Relaxed surfaces of ErGaO3 (P63cm)

Miller indices refer to the conventional cell with roughly a = 6.0 Å, c = 11.6 Å. A slab's termination, or an adsorbate's site, needn't be the most stable one. Unless it was free, the lattice is the bulk crystal's, which may come from another functional.

A (11-20) slab (24 Er, 24 Ga and 72 O atoms), relaxed in r2SCAN:
120
Lattice="10.3678 0 0 0 11.5794 0 0 0 26.5872" pbc="T T F"
O 0 1.67 7.629
O 3.559 1.802 7.809
O 6.809 1.802 7.809
O 3.349 9.823 7.76
O 7.019 9.823 7.76
O 0 9.7 7.89
Ga 3.453 0.017 8.114
Ga 6.915 0.017 8.114
Ga 0 11.484 8.099
Er 1.696 2.56 8.812
Er 8.672 2.56 8.812
Er 5.184 3.087 8.8
Er 1.762 8.521 8.809
Er 8.606 8.521 8.809
O 1.729 6.152 8.939
O 8.639 6.152 8.939
Er 5.184 9.077 8.854
O 1.724 0.186 9.008
O 8.644 0.186 9.008
O 5.184 5.367 8.983
O 5.184 11.374 9.025
O 0 3.87 9.542
Ga 0 5.825 9.694
Ga 3.449 5.768 9.708
Ga 6.919 5.768 9.708
O 3.666 7.724 9.666
O 6.702 7.724 9.666
O 3.24 3.826 9.786
O 7.128 3.826 9.786
O 0 7.803 9.919
O 5.184 1.929 10.653
O 1.895 9.673 10.728
O 8.473 9.673 10.728
O 1.569 1.888 10.9
O 8.798 1.888 10.9
Ga 1.737 11.558 10.935
Ga 8.631 11.558 10.935
Ga 5.184 0.016 10.955
O 5.184 9.701 11.001
O 0 5.545 11.733
O 3.452 5.988 11.747
O 6.916 5.988 11.747
O 3.457 0.244 11.849
O 6.911 0.244 11.849
Er 3.439 2.753 11.786
Er 6.929 2.753 11.786
Er 0 3.216 11.772
Er 3.468 8.433 11.781
Er 6.9 8.433 11.781
Er 0 8.933 11.786
O 0 11.278 11.841
O 5.184 3.914 12.615
Ga 1.727 5.798 12.722
Ga 5.184 5.777 12.715
Ga 8.641 5.798 12.722
O 1.593 7.681 12.717
O 8.775 7.681 12.717
O 1.851 3.926 12.886
O 8.517 3.926 12.886
O 5.184 7.65 12.981
O 0 1.861 13.607
O 3.333 9.716 13.701
O 7.034 9.716 13.701
Ga 3.457 0.008 13.865
Ga 6.91 0.008 13.865
O 3.591 1.891 13.871
O 6.776 1.891 13.871
Ga 0 11.567 13.872
O 0 9.703 13.972
O 5.184 5.488 14.747
O 1.727 6.033 14.738
O 8.641 6.033 14.738
O 1.732 0.198 14.841
O 8.636 0.198 14.841
Er 1.716 2.643 14.806
Er 8.652 2.643 14.806
Er 5.184 3.144 14.801
Er 1.745 8.543 14.802
Er 8.623 8.543 14.802
Er 5.184 9.006 14.815
O 5.184 11.334 14.854
O 0 3.912 15.586
Ga 0 5.805 15.633
Ga 3.447 5.768 15.653
Ga 6.921 5.768 15.653
O 3.615 7.678 15.687
O 6.753 7.678 15.687
O 3.289 3.883 15.859
O 7.079 3.883 15.859
O 0 7.718 15.935
O 5.184 2.014 16.668
O 1.944 9.616 16.801
O 8.424 9.616 16.801
Ga 5.184 0.036 16.893
O 1.518 1.934 16.921
O 8.85 1.934 16.921
Ga 1.735 11.558 16.879
Ga 8.633 11.558 16.879
O 5.184 9.659 17.045
O 3.455 0.362 17.648
O 6.913 0.362 17.648
O 0 5.584 17.562
O 3.46 5.976 17.58
O 6.908 5.976 17.58
O 0 11.157 17.604
Er 0 3.287 17.734
Er 3.422 2.731 17.778
Er 6.945 2.731 17.778
Er 3.488 8.35 17.775
Er 6.88 8.35 17.775
Er 0 8.876 17.787
Ga 5.184 5.694 18.488
Ga 1.731 5.806 18.473
Ga 8.637 5.806 18.473
O 5.184 3.91 18.697
O 1.835 4.033 18.827
O 8.533 4.033 18.827
O 1.625 7.591 18.778
O 8.743 7.591 18.778
O 5.184 7.46 18.958

A (21-30) slab (36 Er, 36 Ga and 108 O atoms), relaxed in r2SCAN with the first 76 atoms held:
180
Lattice="11.5794 0 0 0 15.8371 0 0 0 27.9062" pbc="T T F"
Er 3.177 1.131 11.722
O 5.518 1.131 11.722
Er 8.967 1.131 11.722
O 11.308 1.131 11.722
Ga 5.783 6.409 11.717
Ga 11.573 11.69 11.727
O 7.67 6.442 11.886
O 9.699 11.72 11.883
O 7.67 2.859 12.321
O 9.699 8.419 12.268
Ga 5.783 3.021 12.377
O 3.91 3.171 12.429
Ga 11.573 8.299 12.372
O 0.218 13.575 12.375
Er 2.687 13.575 12.375
O 6.008 13.575 12.375
Er 8.477 13.575 12.375
O 1.88 8.17 12.484
O 7.67 15.586 12.919
O 9.699 4.747 12.975
Ga 11.573 4.897 13.027
O 0.218 10.181 13.028
Er 2.687 10.181 13.028
O 6.008 10.181 13.028
Er 8.477 10.181 13.028
Ga 5.783 15.456 13.032
O 1.88 5.059 13.083
O 3.91 15.336 13.136
O 1.88 1.477 13.518
O 3.91 12.035 13.521
Ga 11.573 1.509 13.686
Er 3.177 6.787 13.682
O 5.518 6.787 13.682
Er 8.967 6.787 13.682
O 11.308 6.787 13.682
Ga 5.783 12.065 13.677
O 9.699 1.539 13.842
O 7.67 12.098 13.845
O 9.699 14.075 14.228
O 0.218 3.394 14.335
Er 2.687 3.394 14.335
O 6.008 3.394 14.335
Er 8.477 3.394 14.335
O 7.67 8.515 14.28
Ga 5.783 8.677 14.336
Ga 11.573 13.956 14.331
O 3.91 8.827 14.388
O 1.88 13.826 14.444
O 7.67 5.405 14.879
O 9.699 10.403 14.934
O 0.218 0 14.988
Er 2.687 0 14.988
O 6.008 0 14.988
Er 8.477 0 14.988
Ga 5.783 5.275 14.991
Ga 11.573 10.553 14.986
O 1.88 10.715 15.042
O 3.91 5.155 15.095
O 3.91 1.854 15.48
O 1.88 7.133 15.477
Ga 5.783 1.884 15.636
Ga 11.573 7.165 15.646
Er 3.177 12.443 15.641
O 5.518 12.443 15.641
Er 8.967 12.443 15.641
O 11.308 12.443 15.641
O 7.67 1.917 15.804
O 9.699 7.195 15.802
O 9.699 3.894 16.187
O 7.67 14.171 16.239
Ga 11.573 3.775 16.291
O 0.218 9.05 16.294
Er 2.687 9.05 16.294
O 6.008 9.05 16.294
Er 8.477 9.05 16.294
Ga 5.783 14.334 16.296
O 1.722 0.348 7.608
O 9.687 0.462 7.878
Ga 11.506 0.522 8.084
O 1.786 12.714 8.448
O 9.795 12.922 8.352
O 6.091 2.048 8.606
Er 2.597 2.191 8.556
Er 8.39 2.207 8.57
O 0.271 2.286 8.625
Ga 11.576 12.898 8.69
O 7.524 4.214 8.96
O 3.94 3.885 9.107
O 9.798 9.295 9.068
O 1.809 9.538 9.051
Er 8.531 14.648 9.124
Er 2.538 14.715 9.101
Ga 5.754 3.782 9.276
Ga 0.01 9.465 9.329
O 6.121 14.678 9.283
O 0.169 14.761 9.256
O 3.813 0.688 9.55
O 1.705 6.002 9.599
Er 3.101 11.311 9.749
Ga 5.779 0.61 9.769
Er 9.036 11.306 9.79
O 7.788 0.725 9.934
O 9.739 6.122 9.938
O 11.342 11.344 9.876
Ga 11.524 6.053 10.042
O 5.384 11.342 9.97
O 9.641 2.759 10.269
O 7.735 12.972 10.336
Ga 11.556 2.664 10.438
Er 2.587 7.908 10.416
Er 8.472 7.953 10.422
Ga 5.761 13.162 10.398
O 3.808 13.393 10.376
O 1.922 2.531 10.549
O 0.228 7.963 10.53
O 6.103 7.964 10.58
O 7.727 9.979 10.918
Er 2.754 4.562 10.981
Er 8.454 4.568 10.985
Ga 5.756 9.786 11.04
O 9.679 14.906 11.013
O 0.19 4.456 11.142
O 5.958 4.499 11.117
O 3.804 9.625 11.111
O 1.872 15.244 11.126
Ga 11.557 15.099 11.158
O 3.884 6.407 11.509
O 1.897 11.659 11.538
O 3.902 14.5 16.368
O 1.897 3.632 16.457
O 7.66 11.078 16.831
O 0.231 5.688 16.911
O 6.058 5.728 16.882
Ga 5.766 10.911 16.858
O 9.609 0.165 16.975
Ga 11.564 0.386 16.979
O 1.95 0.599 17.026
Er 2.665 5.618 17.04
Er 8.552 5.62 17.049
O 3.892 10.809 17.056
O 11.201 2.21 17.407
O 3.876 7.479 17.412
O 5.55 2.218 17.48
O 2.027 12.814 17.468
Er 8.919 2.24 17.599
Er 3.253 2.262 17.579
Ga 5.794 7.521 17.565
Ga 0.038 12.863 17.629
O 7.733 7.592 17.8
O 9.653 12.857 17.841
Ga 5.829 4.129 17.975
O 0.343 14.687 18.078
O 5.994 14.669 18.147
O 7.602 3.965 18.234
Ga 0.012 9.578 18.228
O 9.612 9.679 18.163
Er 2.717 14.745 18.244
O 4.053 4.275 18.264
Er 8.384 14.676 18.26
O 1.989 9.282 18.39
Ga 5.809 0.708 18.684
Ga 0.006 6.406 18.74
O 0.378 11.336 18.732
O 5.966 11.262 18.759
O 7.609 0.847 18.909
O 9.798 6.011 18.909
Er 2.761 11.304 18.914
Er 8.327 11.354 18.896
O 4.019 0.66 19.004
O 1.807 6.265 19.064
Ga 5.702 13.129 19.336
Er 3.223 7.921 19.441
O 5.483 7.895 19.378
O 11.25 8.147 19.392
Er 9.017 8.047 19.456
O 3.915 13.19 19.506
O 7.479 13.223 19.764
Ga 5.779 9.665 19.917
O 7.609 9.648 20.224
O 3.985 9.903 20.276

A (10-10) slab (12 Er, 12 Ga and 36 O atoms), relaxed in r2SCAN:
60
Lattice="5.9859 0 0 0 11.5794 0 0 0 24.2033" pbc="T T F"
O 4.22 4.02 7.664
O 1.766 9.809 7.664
O 2.043 1.822 7.799
O 3.943 7.612 7.799
O 5.866 0.325 7.938
Er 5.915 2.61 7.894
O 0.12 6.115 7.938
Er 0.071 8.4 7.894
Ga 1.737 0.024 8.038
Ga 4.249 5.813 8.038
Er 2.97 3.147 9.38
O 0.83 3.846 9.449
Er 3.015 8.936 9.38
O 5.156 9.636 9.449
Ga 1.05 5.774 9.527
Ga 4.936 11.564 9.527
O 4.778 1.927 9.565
O 2.993 5.506 9.574
O 1.208 7.717 9.565
O 2.992 11.296 9.574
O 2.06 1.867 11.071
O 3.926 7.657 11.071
O 5.949 0.192 11.222
O 0.037 5.982 11.222
Er 5.974 2.703 11.279
Ga 4.005 5.77 11.271
Er 0.012 8.493 11.279
Ga 1.981 11.559 11.271
O 4.064 3.902 11.366
O 1.922 9.691 11.366
O 1.071 3.902 12.837
O 4.915 9.691 12.837
Er 2.981 2.703 12.925
Ga 1.012 5.77 12.933
Er 3.005 8.493 12.925
Ga 4.974 11.559 12.933
O 2.956 0.192 12.982
O 3.03 5.982 12.982
O 5.053 1.867 13.133
O 0.933 7.657 13.133
O 1.785 1.927 14.638
O 0.001 5.506 14.629
O 4.201 7.717 14.638
O -0.001 11.296 14.629
Ga 4.043 5.774 14.676
Ga 1.943 11.564 14.676
Er 5.963 3.147 14.823
O 3.823 3.846 14.754
Er 0.023 8.936 14.823
O 2.163 9.636 14.754
Ga 4.73 0.024 16.166
Ga 1.256 5.813 16.166
O 2.873 0.325 16.265
Er 2.922 2.61 16.309
O 3.113 6.115 16.265
Er 3.064 8.4 16.309
O 5.036 1.822 16.405
O 0.95 7.612 16.405
O 1.227 4.02 16.54
O 4.759 9.809 16.54
